Relaxed structures: Pm-3m NiAl(111) on R-3c InF3(0001)

7 cells of NiAl(111) on 4 of InF3(0001), with [3-1-2] along [1-210]; the film is strained by −4.9% and −4.9% in the plane and +2.7% along its normal. The learned potential PET-MAD placed the film on the substrate, for up to three pairs of terminations. DFT then relaxed up to 6 Å on each side of the interface, with the rest of the substrate held and the rest of the film rigid, and the same atoms of each slab alone.

The interface (49 Al, 96 F, 32 In and 49 Ni atoms), relaxed in r2SCAN+rVV10:
226
Lattice="-10.1654 0 0 5.0827 -8.8035 0 0 0 44.8" pbc="T T F"
F -5.033 -4.46 7.219
F -7.574 -0.059 7.219
F 2.999 -7.715 7.32
F 2.287 -5.226 7.325
F 0.457 -3.313 7.32
F -0.255 -0.824 7.325
F -0.25 -7.017 7.458
F -4.335 -6.944 7.478
F -2.792 -2.615 7.458
F -6.876 -2.542 7.478
F -1.809 -5.168 7.634
F -4.351 -0.766 7.634
In -6.12 -6.057 8.07
In -8.661 -1.655 8.07
In -2.359 -7.075 8.225
In 0.297 -5.178 8.168
In -4.901 -2.673 8.225
In -2.245 -0.776 8.168
F -6.063 -4.487 9.571
F -8.604 -0.086 9.571
F 4.204 -7.336 9.73
F 1.635 -5.784 9.718
F 1.663 -2.934 9.73
F -0.906 -1.382 9.718
F -1.033 -7.408 9.836
F -3.327 -5.939 9.759
F -3.574 -3.006 9.836
F -5.868 -1.537 9.759
F -0.732 -4.428 9.864
F -3.274 -0.027 9.864
In -2.52 -4.416 10.943
In -5.061 -0.015 10.943
In 5.068 -8.783 10.988
In 2.527 -4.381 10.988
F -1.673 -8.768 12.19
F 3.409 -8.768 12.19
F -4.215 -7.372 12.19
F 0.868 -7.372 12.19
F -1.736 -5.869 12.19
F 3.347 -5.869 12.19
F -4.215 -4.366 12.19
F 0.868 -4.366 12.19
F -6.756 -2.97 12.19
F -1.673 -2.97 12.19
F -4.277 -1.467 12.19
F 0.805 -1.467 12.19
In -2.541 -7.336 13.425
In 2.541 -7.336 13.425
In -5.083 -2.935 13.425
In 0 -2.935 13.425
F -0.868 -7.3 14.66
F 4.215 -7.3 14.66
F -3.409 -5.905 14.66
F 1.673 -5.905 14.66
F -5.888 -4.402 14.66
F -0.806 -4.402 14.66
F -3.409 -2.898 14.66
F 1.673 -2.898 14.66
F -5.951 -1.503 14.66
F -0.868 -1.503 14.66
F -8.43 0 14.66
F -3.347 0 14.66
In -5.083 -5.869 15.896
In 0 -5.869 15.896
In -7.624 -1.467 15.896
In -2.541 -1.467 15.896
F -4.277 -7.336 17.131
F 0.805 -7.336 17.131
F -6.756 -5.833 17.131
F -1.673 -5.833 17.131
F -4.215 -4.438 17.131
F 0.868 -4.438 17.131
F -6.819 -2.935 17.131
F -1.736 -2.935 17.131
F -9.297 -1.431 17.131
F -4.215 -1.431 17.131
F -6.756 -0.036 17.131
F -1.673 -0.036 17.131
In -2.541 -4.402 18.366
In 2.541 -4.402 18.366
In -5.083 0 18.366
In 0 0 18.366
F -3.409 -8.768 19.601
F 1.673 -8.768 19.601
F -0.868 -7.372 19.601
F 4.215 -7.372 19.601
F -3.347 -5.869 19.601
F 1.736 -5.869 19.601
F -5.951 -4.366 19.601
F -0.868 -4.366 19.601
F -3.409 -2.97 19.601
F 1.673 -2.97 19.601
F -5.888 -1.467 19.601
F -0.806 -1.467 19.601
In -2.536 -7.325 20.847
In 2.563 -7.329 20.845
In -5.06 -2.95 20.817
In -0.048 -2.942 20.799
F -1.531 -5.838 21.87
F -6.812 -3.113 21.928
F -4.398 -4.498 22.017
F -1.755 -2.777 21.959
F -4.279 -1.426 21.994
F -7.011 -0.148 22.01
F -4.206 -7.348 22.1
F 0.966 -7.137 22.132
F 0.919 -4.241 22.11
F 0.662 -1.48 22.118
F 3.232 -8.745 22.254
F 3.425 -6.04 22.294
In -7.748 -1.747 23.093
In 0.021 -5.697 23.294
In -2.679 -1.49 23.321
In -5.011 -5.936 23.411
F -0.901 -7.407 23.962
F -0.99 -4.211 24.208
F -3.537 -3.107 24.172
F -5.976 -1.634 24.166
F -3.177 -5.873 24.265
F 1.583 -2.965 24.624
F -1.184 -1.585 24.823
F -5.676 -4.524 24.874
F -3.63 -0.222 24.912
F -5.557 -7.394 24.963
F 1.443 -5.65 24.953
F -8.218 -0.651 24.97
In -1.053 -8.796 25.471
In -2.588 -4.312 25.758
Al -8.463 -2.117 26.222
Al -5.251 -3.996 26.559
Al -1.131 -2.138 26.564
Al -5.569 -7.648 26.739
Al 1.714 -5.267 26.691
Al -3.668 -0.195 26.754
Al -1.856 -6.494 27.009
Ni -0.527 -4.616 27.646
Ni -3.3 -2.409 27.616
Ni -4.06 -5.901 27.733
Ni -7.144 -3.44 27.743
Ni -1.045 -8.505 27.841
Ni 0.326 -0.943 27.829
Ni 2.481 -7.26 27.884
Al -5.509 -1.851 28.32
Al -3.335 -8.083 28.451
Al 0.314 -6.764 28.5
Al -6.272 -5.562 28.46
Al 0.938 -3.065 28.599
Al -1.876 -0.57 28.568
Al -2.613 -4.347 28.717
Ni -4.837 -3.89 29.305
Ni -7.679 -1.371 29.33
Ni -4.084 -0.138 29.349
Ni -5.509 -7.662 29.39
Ni -1.884 -6.458 29.418
Ni 1.741 -5.148 29.391
Ni -1.189 -2.639 29.4
Al -6.981 -3.472 30.239
Al -3.37 -2.238 30.226
Al -1.158 -8.527 30.272
Al 2.455 -7.26 30.288
Al -4.074 -5.979 30.263
Al -0.445 -4.738 30.268
Al 0.294 -0.97 30.276
Ni -5.525 -1.815 31.018
Ni -3.354 -8.099 31.055
Ni 0.27 -6.817 31.093
Ni -6.242 -5.576 31.072
Ni 1.02 -3.077 31.107
Ni -1.916 -0.568 31.088
Ni -2.609 -4.307 31.166
Al -5.526 -7.676 31.949
Al -4.808 -3.893 31.94
Al -7.695 -1.381 31.939
Al -4.084 -0.133 31.943
Al -1.901 -6.425 31.963
Al 1.743 -5.161 31.957
Al -1.162 -2.635 31.959
Ni -1.169 -8.509 32.82
Ni 2.462 -7.251 32.82
Ni -4.073 -5.994 32.82
Ni -0.443 -4.736 32.82
Ni -6.978 -3.478 32.82
Ni -3.347 -2.221 32.82
Ni 0.283 -0.963 32.82
Al -3.348 -8.09 33.671
Al 0.283 -6.833 33.671
Al -6.252 -5.575 33.671
Al -2.622 -4.317 33.671
Al 1.009 -3.06 33.671
Al -5.526 -1.802 33.671
Al -1.896 -0.544 33.671
Ni -5.526 -7.671 34.501
Ni -1.895 -6.414 34.501
Ni 1.735 -5.156 34.501
Ni -4.8 -3.898 34.501
Ni -1.169 -2.641 34.501
Ni -7.704 -1.383 34.501
Ni -4.074 -0.126 34.501
Al -1.17 -8.51 35.333
Al 2.461 -7.252 35.333
Al -4.074 -5.994 35.333
Al -0.444 -4.737 35.333
Al -6.979 -3.479 35.333
Al -3.348 -2.221 35.333
Al 0.282 -0.964 35.333
Ni -3.348 -8.091 36.203
Ni 0.282 -6.833 36.203
Ni -6.253 -5.576 36.203
Ni -2.622 -4.318 36.203
Ni 1.008 -3.061 36.203
Ni -5.527 -1.803 36.203
Ni -1.896 -0.545 36.203
Al -5.527 -7.672 37.087
Al -1.897 -6.414 37.087
Al 1.734 -5.157 37.087
Al -4.801 -3.899 37.087
Al -1.171 -2.642 37.087
Al -7.706 -1.384 37.087
Al -4.075 -0.126 37.087
Ni -1.17 -8.511 37.674
Ni 2.461 -7.253 37.674
Ni -4.074 -5.995 37.674
Ni -0.444 -4.738 37.674
Ni -6.979 -3.48 37.674
Ni -3.348 -2.222 37.674
Ni 0.282 -0.965 37.674

The strained slab of Pm-3m NiAl(111) alone (49 Al and 49 Ni atoms), relaxed in r2SCAN+rVV10:
98
Lattice="-10.1654 0 0 5.0827 -8.8035 0 0 0 24" pbc="T T F"
Al -5.551 -7.705 6.549
Al -1.92 -6.447 6.549
Al 1.71 -5.189 6.549
Al -4.825 -3.932 6.549
Al -1.194 -2.674 6.549
Al -7.729 -1.417 6.549
Al -4.099 -0.159 6.549
Ni -1.19 -8.541 7.474
Ni 2.441 -7.284 7.474
Ni -4.094 -6.026 7.474
Ni -0.464 -4.768 7.474
Ni -6.999 -3.511 7.474
Ni -3.368 -2.253 7.474
Ni 0.262 -0.995 7.474
Al -3.369 -8.122 8.204
Al 0.262 -6.865 8.204
Al -6.273 -5.607 8.204
Al -2.643 -4.349 8.204
Al 0.988 -3.092 8.204
Al -5.547 -1.834 8.204
Al -1.917 -0.577 8.204
Ni -5.548 -7.703 9.083
Ni -1.918 -6.446 9.083
Ni 1.713 -5.188 9.083
Ni -4.822 -3.931 9.083
Ni -1.192 -2.673 9.083
Ni -7.726 -1.415 9.083
Ni -4.096 -0.158 9.083
Al -1.19 -8.543 9.966
Al 2.441 -7.285 9.966
Al -4.094 -6.028 9.966
Al -0.464 -4.77 9.966
Al -6.999 -3.512 9.966
Al -3.368 -2.255 9.966
Al 0.262 -0.997 9.966
Ni -3.368 -8.128 10.789
Ni 0.263 -6.871 10.789
Ni -6.272 -5.613 10.789
Ni -2.642 -4.355 10.79
Ni 0.989 -3.098 10.79
Ni -5.546 -1.84 10.79
Ni -1.916 -0.582 10.789
Al -5.546 -7.704 11.657
Al -1.915 -6.447 11.657
Al 1.715 -5.189 11.657
Al -4.82 -3.931 11.657
Al -1.189 -2.674 11.657
Al -7.724 -1.416 11.657
Al -4.094 -0.158 11.657
Ni -1.19 -8.538 12.526
Ni 2.441 -7.28 12.526
Ni -4.094 -6.022 12.526
Ni -0.463 -4.765 12.526
Ni -6.998 -3.507 12.526
Ni -3.368 -2.249 12.526
Ni 0.263 -0.992 12.526
Al -3.369 -8.119 13.377
Al 0.262 -6.861 13.377
Al -6.273 -5.604 13.377
Al -2.642 -4.346 13.377
Al 0.988 -3.088 13.377
Al -5.547 -1.831 13.377
Al -1.916 -0.573 13.377
Ni -5.546 -7.7 14.207
Ni -1.916 -6.442 14.207
Ni 1.715 -5.185 14.207
Ni -4.82 -3.927 14.207
Ni -1.19 -2.669 14.207
Ni -7.725 -1.412 14.207
Ni -4.094 -0.154 14.207
Al -1.191 -8.538 15.04
Al 2.44 -7.281 15.04
Al -4.095 -6.023 15.04
Al -0.464 -4.766 15.04
Al -6.999 -3.508 15.04
Al -3.369 -2.25 15.04
Al 0.262 -0.993 15.04
Ni -3.369 -8.12 15.91
Ni 0.262 -6.862 15.91
Ni -6.273 -5.604 15.91
Ni -2.643 -4.347 15.91
Ni 0.988 -3.089 15.91
Ni -5.547 -1.831 15.91
Ni -1.917 -0.574 15.91
Al -5.548 -7.701 16.794
Al -1.917 -6.443 16.794
Al 1.713 -5.186 16.794
Al -4.822 -3.928 16.794
Al -1.191 -2.67 16.794
Al -7.726 -1.413 16.794
Al -4.096 -0.155 16.794
Ni -1.19 -8.539 17.38
Ni 2.44 -7.282 17.38
Ni -4.095 -6.024 17.38
Ni -0.464 -4.766 17.38
Ni -6.999 -3.509 17.38
Ni -3.369 -2.251 17.38
Ni 0.262 -0.993 17.38

The interface (49 Al, 96 F, 32 In and 49 Ni atoms), relaxed in r2SCAN+rVV10:
226
Lattice="-10.1654 0 0 5.0827 -8.8035 0 0 0 44.8" pbc="T T F"
F -5.033 -4.46 7.148
F -7.574 -0.059 7.148
F 2.999 -7.715 7.249
F 0.457 -3.313 7.249
F 2.287 -5.226 7.254
F -0.255 -0.824 7.254
F -0.25 -7.017 7.387
F -4.335 -6.944 7.407
F -2.792 -2.615 7.387
F -6.876 -2.542 7.407
F -1.809 -5.168 7.563
F -4.351 -0.766 7.563
In -6.12 -6.057 7.999
In -8.661 -1.655 7.999
In 0.297 -5.178 8.097
In -2.245 -0.776 8.097
In -2.359 -7.075 8.154
In -4.901 -2.673 8.154
F -6.063 -4.487 9.5
F -8.604 -0.086 9.5
F 1.635 -5.784 9.647
F -0.906 -1.382 9.647
F 4.204 -7.336 9.659
F -3.327 -5.939 9.688
F 1.663 -2.934 9.659
F -5.868 -1.537 9.688
F -1.033 -7.408 9.765
F -0.732 -4.428 9.793
F -3.574 -3.006 9.765
F -3.274 -0.027 9.793
In 5.068 -8.783 10.917
In -2.52 -4.416 10.872
In 2.527 -4.381 10.917
In -5.061 -0.015 10.872
F -1.673 -8.768 12.119
F 3.409 -8.768 12.119
F -4.215 -7.372 12.119
F 0.868 -7.372 12.119
F -1.736 -5.869 12.119
F 3.347 -5.869 12.119
F -4.215 -4.366 12.119
F 0.868 -4.366 12.119
F -6.756 -2.97 12.119
F -1.673 -2.97 12.119
F -4.277 -1.467 12.119
F 0.805 -1.467 12.119
In -2.541 -7.336 13.354
In 2.541 -7.336 13.354
In -5.083 -2.935 13.354
In 0 -2.935 13.354
F -0.868 -7.3 14.589
F 4.215 -7.3 14.589
F -3.409 -5.905 14.589
F 1.673 -5.905 14.589
F -5.888 -4.402 14.589
F -0.806 -4.402 14.589
F -3.409 -2.898 14.589
F 1.673 -2.898 14.589
F -5.951 -1.503 14.589
F -0.868 -1.503 14.589
F -8.43 0 14.589
F -3.347 0 14.589
In -5.083 -5.869 15.825
In 0 -5.869 15.825
In -7.624 -1.467 15.825
In -2.541 -1.467 15.825
F -4.277 -7.336 17.06
F 0.805 -7.336 17.06
F -6.756 -5.833 17.06
F -1.673 -5.833 17.06
F -4.215 -4.438 17.06
F 0.868 -4.438 17.06
F -6.819 -2.935 17.06
F -1.736 -2.935 17.06
F -9.297 -1.431 17.06
F -4.215 -1.431 17.06
F -6.756 -0.036 17.06
F -1.673 -0.036 17.06
In -2.541 -4.402 18.295
In 2.541 -4.402 18.295
In -5.083 0 18.295
In 0 0 18.295
F -3.409 -8.768 19.53
F 1.673 -8.768 19.53
F -0.868 -7.372 19.53
F 4.215 -7.372 19.53
F -3.347 -5.869 19.53
F 1.736 -5.869 19.53
F -5.951 -4.366 19.53
F -0.868 -4.366 19.53
F -3.409 -2.97 19.53
F 1.673 -2.97 19.53
F -5.888 -1.467 19.53
F -0.806 -1.467 19.53
In 2.532 -7.361 20.748
In 0.02 -2.919 20.74
In -2.552 -7.319 20.755
In -5.074 -2.945 20.79
F -1.605 -5.823 21.812
F -4.082 -1.448 21.817
F -4.323 -7.436 21.879
F 0.825 -7.23 21.913
F 0.936 -4.343 21.946
F -1.652 -2.921 21.945
F -1.631 -0.004 21.949
F -4.576 -4.595 21.977
F -6.741 -2.743 21.992
F -1.823 -8.722 22.076
F 0.792 -1.547 22.123
F 3.213 -6.067 22.257
In 0.025 -5.75 23.114
In -2.466 -1.471 23.167
In -5.178 -6.165 23.261
In -7.657 -1.398 23.3
F -3.733 -2.952 23.929
F -3.235 -6.144 23.962
F 1.771 -8.608 24.051
F -1.044 -4.369 24.182
F -0.809 -7.228 24.269
F -8.105 -3.082 24.412
F -5.878 -1.258 24.42
F 4.325 -7.55 24.808
F 1.412 -5.569 24.8
F -8.588 -0.349 24.837
F -5.331 -4.918 24.93
F -1.503 -1.868 24.953
In -2.966 -4.431 25.124
In 0.271 -8.552 25.484
Ni -7.801 -2.807 26.229
Al 4.369 -7.682 26.604
Al 1.514 -5.239 26.553
Ni -1.756 -2.892 26.795
Ni -9.046 -0.5 26.775
Ni -4.637 -5.557 26.906
Ni -5.487 -1.741 27.021
Ni 1.967 -7.577 27.184
Ni -0.461 -6.719 27.154
Al -6.203 -3.905 27.522
Al -3.21 -1.22 27.528
Al -1.832 -8.75 27.581
Al -2.378 -5.162 27.604
Al 0.46 -2.615 27.559
Ni -1.01 -0.746 28.229
Ni -3.394 -7.192 28.333
Ni 3.325 -6.008 28.298
Ni -3.942 -3.386 28.346
Ni -0.229 -4.688 28.442
Ni -7.537 -2.11 28.498
Ni 0.341 -8.486 28.611
Al -1.736 -2.957 29.191
Al -9.07 -0.48 29.244
Al -4.703 -5.507 29.262
Al 1.904 -4.302 29.265
Al 2.614 -8.05 29.354
Al -1.127 -6.776 29.357
Al -5.39 -1.778 29.36
Ni 1.116 -6.389 30.071
Ni -2.515 -5.053 30.109
Ni -6.136 -3.867 30.126
Ni 0.437 -2.63 30.106
Ni -3.214 -1.335 30.123
Ni -6.884 -0.089 30.144
Ni -5.396 -7.618 30.156
Al -1.028 -0.925 30.948
Al 0.398 -8.467 31.033
Al -3.241 -7.19 30.971
Al 3.295 -5.957 30.955
Al -0.314 -4.697 30.97
Al -3.953 -3.422 30.971
Al -7.586 -2.19 31
Ni 2.593 -8.049 31.812
Ni -1.059 -6.788 31.814
Ni -4.691 -5.519 31.778
Ni 1.862 -4.296 31.824
Ni -1.768 -3.007 31.767
Ni -5.407 -1.768 31.847
Ni -9.033 -0.502 31.787
Al -5.408 -7.63 32.688
Al 1.127 -6.372 32.688
Al -2.503 -5.115 32.688
Al -6.134 -3.857 32.688
Al 0.401 -2.6 32.688
Al -3.229 -1.342 32.688
Al -6.86 -0.084 32.688
Ni 0.402 -8.469 33.535
Ni -3.229 -7.211 33.535
Ni 3.306 -5.954 33.535
Ni -0.324 -4.696 33.535
Ni -3.955 -3.438 33.535
Ni -7.585 -2.18 33.535
Ni -1.05 -0.923 33.535
Al 2.58 -8.05 34.374
Al -1.05 -6.792 34.374
Al -4.681 -5.535 34.374
Al 1.854 -4.277 34.374
Al -1.777 -3.019 34.374
Al -5.407 -1.762 34.374
Al -9.037 -0.504 34.374
Ni -5.408 -7.63 35.213
Ni 1.127 -6.373 35.213
Ni -2.504 -5.115 35.213
Ni -6.134 -3.857 35.213
Ni 0.401 -2.6 35.213
Ni -3.23 -1.342 35.213
Ni -6.86 -0.085 35.213
Al 0.399 -8.469 36.115
Al -3.231 -7.212 36.115
Al 3.304 -5.954 36.115
Al -0.327 -4.697 36.115
Al -3.957 -3.439 36.115
Al -7.588 -2.181 36.115
Al -1.053 -0.924 36.115
Ni 2.578 -8.051 36.867
Ni -1.053 -6.793 36.867
Ni -4.683 -5.536 36.867
Ni 1.852 -4.278 36.867
Ni -1.779 -3.021 36.867
Ni -5.409 -1.763 36.867
Ni -9.04 -0.505 36.867
Al -5.411 -7.631 37.756
Al 1.124 -6.374 37.756
Al -2.506 -5.116 37.756
Al -6.137 -3.858 37.756
Al 0.398 -2.601 37.756
Al -3.232 -1.343 37.756
Al -6.863 -0.086 37.756

The strained slab of Pm-3m NiAl(111) alone (49 Al and 49 Ni atoms), relaxed in r2SCAN+rVV10:
98
Lattice="-10.1654 0 0 5.0827 -8.8035 0 0 0 24" pbc="T T F"
Ni 2.594 -8.046 6.57
Ni -1.036 -6.788 6.57
Ni -4.667 -5.531 6.57
Ni 1.868 -4.273 6.57
Ni -1.763 -3.016 6.57
Ni -5.393 -1.758 6.57
Ni -9.023 -0.5 6.57
Al -5.392 -7.626 7.142
Al 1.143 -6.368 7.142
Al -2.488 -5.111 7.143
Al -6.118 -3.853 7.142
Al 0.416 -2.595 7.142
Al -3.214 -1.338 7.142
Al -6.845 -0.08 7.142
Ni 0.417 -8.463 8.017
Ni -3.213 -7.206 8.017
Ni 3.321 -5.948 8.017
Ni -0.309 -4.69 8.017
Ni -3.94 -3.433 8.017
Ni -7.57 -2.175 8.017
Ni -1.035 -0.917 8.017
Al 2.592 -8.044 8.915
Al -1.038 -6.787 8.915
Al -4.669 -5.529 8.915
Al 1.866 -4.271 8.915
Al -1.765 -3.014 8.915
Al -5.395 -1.756 8.915
Al -9.026 -0.499 8.915
Ni -5.397 -7.628 9.732
Ni 1.138 -6.37 9.732
Ni -2.492 -5.112 9.732
Ni -6.123 -3.855 9.732
Ni 0.412 -2.597 9.732
Ni -3.219 -1.339 9.732
Ni -6.849 -0.082 9.732
Al 0.412 -8.464 10.602
Al -3.218 -7.206 10.602
Al 3.317 -5.948 10.602
Al -0.314 -4.691 10.602
Al -3.944 -3.433 10.602
Al -7.575 -2.175 10.602
Al -1.04 -0.918 10.602
Ni 2.592 -8.042 11.429
Ni -1.038 -6.784 11.429
Ni -4.669 -5.527 11.429
Ni 1.866 -4.269 11.429
Ni -1.764 -3.011 11.429
Ni -5.395 -1.754 11.429
Ni -9.025 -0.496 11.429
Al -5.4 -7.626 12.312
Al 1.135 -6.369 12.312
Al -2.496 -5.111 12.312
Al -6.126 -3.853 12.312
Al 0.409 -2.596 12.312
Al -3.222 -1.338 12.312
Al -6.852 -0.08 12.312
Ni 0.409 -8.465 13.159
Ni -3.221 -7.207 13.159
Ni 3.314 -5.949 13.159
Ni -0.317 -4.692 13.159
Ni -3.947 -3.434 13.159
Ni -7.578 -2.176 13.159
Ni -1.043 -0.919 13.159
Al 2.588 -8.046 13.998
Al -1.043 -6.788 13.998
Al -4.673 -5.531 13.998
Al 1.862 -4.273 13.998
Al -1.769 -3.015 13.998
Al -5.399 -1.758 13.998
Al -9.03 -0.5 13.998
Ni -5.401 -7.627 14.837
Ni 1.134 -6.369 14.837
Ni -2.496 -5.111 14.837
Ni -6.127 -3.854 14.837
Ni 0.408 -2.596 14.837
Ni -3.222 -1.338 14.837
Ni -6.853 -0.081 14.837
Al 0.407 -8.465 15.739
Al -3.224 -7.208 15.739
Al 3.311 -5.95 15.739
Al -0.319 -4.692 15.739
Al -3.95 -3.435 15.739
Al -7.58 -2.177 15.739
Al -1.045 -0.92 15.739
Ni 2.585 -8.047 16.491
Ni -1.045 -6.79 16.491
Ni -4.676 -5.532 16.491
Ni 1.859 -4.274 16.491
Ni -1.771 -3.017 16.491
Ni -5.402 -1.759 16.491
Ni -9.032 -0.501 16.491
Al -5.403 -7.627 17.38
Al 1.132 -6.37 17.38
Al -2.499 -5.112 17.38
Al -6.129 -3.854 17.38
Al 0.406 -2.597 17.38
Al -3.225 -1.339 17.38
Al -6.855 -0.082 17.38
